Relaxed structures from a DFT study of these cases:
- the reaction Hf* + 4 F* + 2 Hhfac(g) → Hf vacancy + HfF2(hfac)2(g) + 2 HF(g) at a top Hf atom (originally bonded to 5 F and 1 O) on amorphous HfO2 with 6.7 F per nm²
- a top Hf atom (originally bonded to 5 F and 1 O) carrying 2 hfac (the surface has 2 F fewer) on amorphous HfO2 with 6.7 F per nm²
- a top Hf atom (originally bonded to 5 F and 1 O) carrying 1 hfac (the surface has 1 F fewer) on amorphous HfO2 with 6.7 F per nm²
- the reaction Hf* + 4 F* → Hf vacancy + HfF4(g) at a top Hf atom (originally bonded to 5 F and 1 O) on amorphous HfO2 with 6.7 F per nm²
- the reaction Hf(hfac)* + F* + Hhfac(g) → Hf(hfac)2* + HF(g) at a top Hf atom (originally bonded to 5 F and 1 O) on amorphous HfO2 with 6.7 F per nm²
- the reaction Hf(hfac)2* + 2 F* → Hf vacancy + HfF2(hfac)2(g) at a top Hf atom (originally bonded to 5 F and 1 O) on amorphous HfO2 with 6.7 F per nm²

They can include metastable forms and reference structures, such as a clean host or a free molecule. Learned potentials proposed many of the starting structures, and made any amorphous part.

A slab (C10F18H8Hf28O59), relaxed in r2SCAN+rVV10 with the first 49 atoms held:
123
Lattice="11.0452 0 0 -0.3012 10.8186 0 0 0 32.5" pbc="T T F"
H 3.936 6.808 6
O 4.147 7.473 6.655
H 0.503 1.544 7.021
H 2.618 3.776 7.005
O 1.034 0.885 7.479
O 1.971 3.436 7.627
H 6.892 8.544 7.691
O 1.544 9.102 7.869
O 9.528 8.735 8.066
Hf 3.057 7.979 8.209
H 4.377 10.627 8.22
O 2.018 6.307 8.3
O 4.565 9.685 8.312
O 6.901 8.257 8.61
Hf -0.088 9.996 8.559
O 10.165 4.413 8.75
Hf 2.333 1.742 8.914
O 4.261 1.958 8.916
Hf 1.026 4.792 8.981
H 6.879 6.044 8.958
O 9.872 0.572 9.287
O 6.962 5.309 9.578
O 7.571 2.533 9.751
Hf 8.725 8.243 9.782
O 1.72 0.124 9.932
Hf 5.617 9.168 10.042
O 1.548 3.061 10.13
Hf 8.717 4.309 10.109
O 3.958 7.954 10.117
Hf 5.618 2.347 10.356
O 9.403 6.454 10.389
O 10.53 9.066 10.431
O 5.564 0.263 10.567
Hf 8.797 1.012 10.78
O 7.66 9.826 10.836
O 0.983 5.385 10.872
O 5.046 4.194 10.951
O 6.887 7.56 10.973
O 9.74 2.813 11.216
Hf 6.206 5.764 11.69
O 1.466 8.172 11.661
Hf 0.733 10.249 11.7
Hf -0.152 6.857 11.828
Hf 0.517 3.438 11.92
O 7.726 4.499 11.956
O 4.279 2.079 12.061
O 6.846 1.814 12.203
Hf 3.387 7.977 12.179
O 5.192 9.052 12.168
O 9.974 0.186 12.243
O 0.999 1.502 12.345
O 4.185 6.136 12.363
Hf 5.174 0.31 12.636
O 10.28 5.046 12.588
O 2.77 10.195 12.585
Hf 4.047 3.95 12.817
O 9.394 8.13 12.808
Hf 7.375 8.678 12.775
O 2.063 4.114 13.177
O 6.841 6.828 13.454
O 6.712 10.47 13.509
Hf 7.426 3.187 13.595
O 5.779 4.339 13.638
O 0.423 9.89 13.72
O 0.398 6.877 13.908
Hf 10.739 1.057 13.973
O -0.056 3.146 14.191
O 2.989 8.091 14.233
O 8.811 1.748 14.308
O 4.461 0.074 14.546
Hf 10.257 5.153 14.565
O 3.767 2.727 14.696
Hf 2.213 10.116 14.74
O 8.297 4.71 14.789
Hf 10.108 8.599 14.756
O 7.846 8.709 14.921
O 1.533 1.18 15.018
O 6.477 1.923 15.021
Hf 1.849 3.312 15.088
Hf 7.839 0.179 15.182
O 9.549 10.511 15.313
O 3.306 5.174 15.435
Hf 7.414 6.562 15.372
Hf 1.898 6.858 15.378
O 9.457 6.808 15.528
O 0.809 5.056 15.784
F 5.349 6.993 15.838
O 0.98 8.629 15.845
Hf 4.77 1.534 15.894
F 6.469 5.044 16.588
F 6.376 0.1 16.674
F 3.352 0.185 16.691
Hf 4.475 5.415 16.968
F 4.795 3.264 17.137
F 10.449 2.109 17.21
O 1.951 2.951 17.176
F 2.959 6.949 17.174
O 7.602 7.377 17.416
F 9.779 8.788 17.669
F 0.613 0.461 17.949
F 8.433 10.488 17.883
C 0.224 1.708 18.207
C 7.513 8.312 18.234
C 1.43 2.66 18.28
C 8.738 9.247 18.361
O 5.199 6.701 18.513
O 3.406 4.706 18.672
C 6.426 8.628 19.046
F 3.464 9.321 19.007
C 5.29 7.827 19.051
F 10.556 1.7 19.339
C 1.872 3.111 19.515
C 2.879 4.076 19.609
F 9.114 9.409 19.629
H 6.454 9.524 19.649
C 4.043 8.382 19.768
F 3.147 7.432 20.019
H 1.425 2.726 20.418
F 4.38 8.958 20.938
C 3.354 4.435 21.034
F 4.52 5.076 21.011
F 2.446 5.217 21.639
F 3.498 3.329 21.781

A slab (C10F18H8Hf28O59), relaxed in r2SCAN+rVV10 with the first 49 atoms held:
123
Lattice="11.0452 0 0 -0.3012 10.8186 0 0 0 32.5" pbc="T T F"
H 3.936 6.808 6
O 4.147 7.473 6.655
H 0.503 1.544 7.021
H 2.618 3.776 7.005
O 1.034 0.885 7.479
O 1.971 3.436 7.627
H 6.892 8.544 7.691
O 1.544 9.102 7.869
O 9.528 8.735 8.066
Hf 3.057 7.979 8.209
H 4.377 10.627 8.22
O 2.018 6.307 8.3
O 4.565 9.685 8.312
O 6.901 8.257 8.61
Hf -0.088 9.996 8.559
O 10.165 4.413 8.75
Hf 2.333 1.742 8.914
O 4.261 1.958 8.916
Hf 1.026 4.792 8.981
H 6.879 6.044 8.958
O 9.872 0.572 9.287
O 6.962 5.309 9.578
O 7.571 2.533 9.751
Hf 8.725 8.243 9.782
O 1.72 0.124 9.932
Hf 5.617 9.168 10.042
O 1.548 3.061 10.13
Hf 8.717 4.309 10.109
O 3.958 7.954 10.117
Hf 5.618 2.347 10.356
O 9.403 6.454 10.389
O 10.53 9.066 10.431
O 5.564 0.263 10.567
Hf 8.797 1.012 10.78
O 7.66 9.826 10.836
O 0.983 5.385 10.872
O 5.046 4.194 10.951
O 6.887 7.56 10.973
O 9.74 2.813 11.216
Hf 6.206 5.764 11.69
O 1.466 8.172 11.661
Hf 0.733 10.249 11.7
Hf -0.152 6.857 11.828
Hf 0.517 3.438 11.92
O 7.726 4.499 11.956
O 4.279 2.079 12.061
O 6.846 1.814 12.203
Hf 3.387 7.977 12.179
O 5.192 9.052 12.168
O 9.969 0.188 12.242
O 0.995 1.508 12.342
O 4.178 6.132 12.361
Hf 5.171 0.301 12.637
O 10.284 5.04 12.592
O 2.772 10.202 12.556
Hf 4.055 3.951 12.818
O 9.399 8.132 12.789
Hf 7.383 8.673 12.759
O 2.082 4.067 13.227
O 6.844 6.823 13.448
O 6.725 10.459 13.479
Hf 7.417 3.179 13.604
O 5.779 4.337 13.624
O 0.414 9.918 13.714
O 0.389 6.872 13.891
Hf 10.737 1.071 13.966
O -0.061 3.149 14.207
O 2.953 8.126 14.227
O 8.818 1.763 14.273
O 4.474 0.036 14.53
Hf 10.271 5.135 14.567
Hf 10.105 8.634 14.748
Hf 2.223 10.105 14.734
O 8.304 4.713 14.806
O 3.814 2.82 14.907
O 7.89 8.703 14.906
O 1.53 1.213 15.03
Hf 7.85 0.176 15.147
O 6.497 1.904 15.052
Hf 1.854 3.27 15.14
O 9.555 10.546 15.334
O 3.389 5.496 15.443
Hf 7.469 6.582 15.351
Hf 1.83 6.894 15.367
O 9.487 6.819 15.527
O 0.842 5.049 15.781
O 0.92 8.665 15.827
F 5.517 7.419 15.854
Hf 4.806 1.442 15.962
F 6.223 5.107 16.399
F 3.289 0.01 16.611
F 6.189 10.753 16.636
Hf 4.487 6.01 16.93
O 1.991 3.002 17.242
F 2.84 7.252 17.199
O 7.578 7.03 17.507
F 9.664 9.03 17.575
F 10.732 1.887 17.842
F 4.963 2.066 17.797
O 3.922 4.591 18.286
C 1.862 2.611 18.42
F 10.13 7.093 18.448
F 1.106 0.367 18.451
C 7.865 7.798 18.453
O 5.064 7.181 18.627
C 9.354 8.168 18.575
C 0.707 1.619 18.671
C 3.735 3.863 19.304
C 5.611 8.074 19.314
C 6.97 8.374 19.353
F 3.985 9.761 19.363
C 2.702 2.961 19.48
F 9.655 8.774 19.725
F 0.253 1.702 19.929
F 5.968 4.249 19.951
H 7.331 9.087 20.076
C 4.636 8.909 20.164
H 2.586 2.47 20.434
C 4.737 4.1 20.442
F 3.736 8.125 20.762
F 4.412 5.232 21.093
F 5.264 9.622 21.11
F 4.747 3.102 21.328

A slab (C10F18H8Hf28O59), relaxed in r2SCAN+rVV10 with the first 49 atoms held:
123
Lattice="11.0452 0 0 -0.3012 10.8186 0 0 0 32.5" pbc="T T F"
H 3.936 6.808 6
O 4.147 7.473 6.655
H 0.503 1.544 7.021
H 2.618 3.776 7.005
O 1.034 0.885 7.479
O 1.971 3.436 7.627
H 6.892 8.544 7.691
O 1.544 9.102 7.869
O 9.528 8.735 8.066
Hf 3.057 7.979 8.209
H 4.377 10.627 8.22
O 2.018 6.307 8.3
O 4.565 9.685 8.312
O 6.901 8.257 8.61
Hf -0.088 9.996 8.559
O 10.165 4.413 8.75
Hf 2.333 1.742 8.914
O 4.261 1.958 8.916
Hf 1.026 4.792 8.981
H 6.879 6.044 8.958
O 9.872 0.572 9.287
O 6.962 5.309 9.578
O 7.571 2.533 9.751
Hf 8.725 8.243 9.782
O 1.72 0.124 9.932
Hf 5.617 9.168 10.042
O 1.548 3.061 10.13
Hf 8.717 4.309 10.109
O 3.958 7.954 10.117
Hf 5.618 2.347 10.356
O 9.403 6.454 10.389
O 10.53 9.066 10.431
O 5.564 0.263 10.567
Hf 8.797 1.012 10.78
O 7.66 9.826 10.836
O 0.983 5.385 10.872
O 5.046 4.194 10.951
O 6.887 7.56 10.973
O 9.74 2.813 11.216
Hf 6.206 5.764 11.69
O 1.466 8.172 11.661
Hf 0.733 10.249 11.7
Hf -0.152 6.857 11.828
Hf 0.517 3.438 11.92
O 7.726 4.499 11.956
O 4.279 2.079 12.061
O 6.846 1.814 12.203
Hf 3.387 7.977 12.179
O 5.192 9.052 12.168
O 9.952 0.191 12.259
O 0.987 1.506 12.342
O 4.17 6.146 12.356
Hf 5.165 0.307 12.64
O 10.285 5.04 12.6
O 2.775 10.196 12.578
Hf 4.031 3.965 12.783
O 9.409 8.128 12.785
Hf 7.379 8.694 12.756
O 2.051 4.122 13.218
O 6.844 6.844 13.438
O 6.676 10.451 13.522
Hf 7.37 3.176 13.632
O 5.769 4.381 13.588
O 0.411 9.913 13.716
O 0.404 6.855 13.907
Hf 10.724 1.079 13.975
O -0.049 3.146 14.227
O 2.953 8.112 14.241
O 8.794 1.79 14.316
O 4.432 0.129 14.556
O 3.83 2.881 14.621
Hf 10.276 5.118 14.575
Hf 10.101 8.631 14.743
Hf 2.206 10.099 14.745
O 8.302 4.72 14.79
O 7.914 8.704 14.881
O 1.547 1.215 15.009
O 6.405 1.9 15.131
Hf 1.89 3.293 15.126
Hf 7.849 0.175 15.188
Hf 7.48 6.604 15.329
O 9.564 10.548 15.334
Hf 1.831 6.894 15.386
O 3.368 5.452 15.537
O 9.496 6.811 15.535
O 0.849 5.015 15.824
F 5.512 7.438 15.823
O 0.916 8.655 15.84
Hf 4.588 1.589 15.903
F 6.247 5.141 16.395
F 2.996 10.8 16.63
F 6.573 10.65 16.843
F 2.835 2.66 16.869
Hf 4.518 6.059 16.945
F 2.936 7.358 17.17
O 7.519 7.147 17.468
F 9.618 8.977 17.572
O 5.261 1.971 17.897
O 4.085 4.531 18.271
F 10.177 7.043 18.397
C 7.901 7.68 18.531
C 9.381 8.102 18.573
O 5.104 7.025 18.766
F 4.647 10.29 19.018
C 4.85 1.833 19.075
C 3.619 3.936 19.277
F 1.288 4.093 19.455
F 2.403 5.929 19.712
C 5.778 7.526 19.699
C 7.117 7.894 19.666
F 9.724 8.698 19.715
C 5.299 0.526 19.756
C 4.037 2.714 19.786
F 6.634 0.527 19.881
C 2.418 4.621 19.956
H 7.56 8.344 20.539
H 3.648 2.4 20.742
F 3.807 8.213 20.828
F 4.774 0.375 20.98
C 5 7.658 21.019
F 2.414 4.43 21.279
F 4.804 6.419 21.52
F 5.658 8.371 21.94
